Relaxed structures: SrRhO6Br

In SrRhO6Br, every Sr atom was replaced by Ca or Ba. Each began in the structure of SrRhO6Br, and the atoms and the lattice relaxed within its symmetry.

SrRhO6Br (P312), relaxed in r2SCAN (VASP):
{"group": "P312", "cell": {"a": 5.092, "c": 5.393}, "sites": [["Br", "1f", "2/3", "1/3", 0.5], ["O", "6l", 0.3773, 0.0157, 0.6948], ["Rh", "1d", "1/3", "2/3", 0.5], ["Sr", "1a", 0, 0, 0]]}

SrRhO6Br (P312), relaxed in PBEsol (VASP):
{"group": "P312", "cell": {"a": 5.108, "c": 5.345}, "sites": [["Br", "1f", "2/3", "1/3", 0.5], ["O", "6l", 0.3735, 0.0076, 0.6973], ["Rh", "1d", "1/3", "2/3", 0.5], ["Sr", "1a", 0, 0, 0]]}

SrRhO6Br (P312), relaxed in MS2 (VASP):
{"group": "P312", "cell": {"a": 5.087, "c": 5.409}, "sites": [["Br", "1f", "2/3", "1/3", 0.5], ["O", "6l", 0.3776, 0.0173, 0.6945], ["Rh", "1d", "1/3", "2/3", 0.5], ["Sr", "1a", 0, 0, 0]]}

CaRhO6Br (P312), relaxed in r2SCAN (VASP):
{"group": "P312", "cell": {"a": 5.068, "c": 5.013}, "sites": [["Br", "1f", "2/3", "1/3", 0.5], ["Ca", "1a", 0, 0, 0], ["O", "6l", 0.373, 0.0152, 0.7083], ["Rh", "1d", "1/3", "2/3", 0.5]]}

CaRhO6Br (P312), relaxed in PBEsol (VASP):
{"group": "P312", "cell": {"a": 5.083, "c": 4.971}, "sites": [["Br", "1f", "2/3", "1/3", 0.5], ["Ca", "1a", 0, 0, 0], ["O", "6l", 0.3692, 0.0073, 0.7107], ["Rh", "1d", "1/3", "2/3", 0.5]]}

CaRhO6Br (P312), relaxed in MS2 (VASP):
{"group": "P312", "cell": {"a": 5.061, "c": 5.002}, "sites": [["Br", "1f", "2/3", "1/3", 0.5], ["Ca", "1a", 0, 0, 0], ["O", "6l", 0.3733, 0.0168, 0.7092], ["Rh", "1d", "1/3", "2/3", 0.5]]}

BaRhO6Br (P312), unstable to distortion according to a learned potential, relaxed in PBEsol (VASP) (doubtful: two programs disagree under PBEsol):
{"group": "P312", "cell": {"a": 5.129, "c": 5.719}, "sites": [["Ba", "1a", 0, 0, 0], ["Br", "1f", "2/3", "1/3", 0.5], ["O", "6l", 0.3757, 0.0073, 0.6854], ["Rh", "1d", "1/3", "2/3", 0.5]]}

BaRhO6Br (P312), unstable to distortion according to a learned potential, relaxed in MS2 (VASP):
{"group": "P312", "cell": {"a": 5.107, "c": 5.789}, "sites": [["Ba", "1a", 0, 0, 0], ["Br", "1f", "2/3", "1/3", 0.5], ["O", "6l", 0.3798, 0.0173, 0.6826], ["Rh", "1d", "1/3", "2/3", 0.5]]}

BaRhO6Br (P312), unstable to distortion according to a learned potential, relaxed in HSE06 (VASP):
{"group": "P312", "cell": {"a": 5.063, "c": 5.768}, "sites": [["Ba", "1a", 0, 0, 0], ["Br", "1f", "2/3", "1/3", 0.5], ["O", "6l", 0.3862, 0.0281, 0.6785], ["Rh", "1d", "1/3", "2/3", 0.5]]}

CaRhO6Br (P312), held on the lattice of SrRhO6Br, relaxed in r2SCAN (VASP):
{"group": "P312", "cell": {"a": 5.092, "c": 5.392}, "sites": [["Br", "1f", "2/3", "1/3", 0.5], ["Ca", "1a", 0, 0, 0], ["O", "6l", 0.3707, 0.0129, 0.6965], ["Rh", "1d", "1/3", "2/3", 0.5]]}

CaRhO6Br (P312), held on the lattice of SrRhO6Br, relaxed in PBEsol (VASP):
{"group": "P312", "cell": {"a": 5.107, "c": 5.345}, "sites": [["Br", "1f", "2/3", "1/3", 0.5], ["Ca", "1a", 0, 0, 0], ["O", "6l", 0.3672, 0.0052, 0.6988], ["Rh", "1d", "1/3", "2/3", 0.5]]}

CaRhO6Br (P312), held on the lattice of SrRhO6Br, relaxed in MS2 (VASP):
{"group": "P312", "cell": {"a": 5.087, "c": 5.409}, "sites": [["Br", "1f", "2/3", "1/3", 0.5], ["Ca", "1a", 0, 0, 0], ["O", "6l", 0.3714, 0.0147, 0.6964], ["Rh", "1d", "1/3", "2/3", 0.5]]}

CaRhO6Br (P312), held on the lattice of SrRhO6Br, relaxed in HSE06 (VASP):
{"group": "P312", "cell": {"a": 5.04, "c": 5.386}, "sites": [["Br", "1f", "2/3", "1/3", 0.5], ["Ca", "1a", 0, 0, 0], ["O", "6l", 0.3791, 0.0263, 0.692], ["Rh", "1d", "1/3", "2/3", 0.5]]}
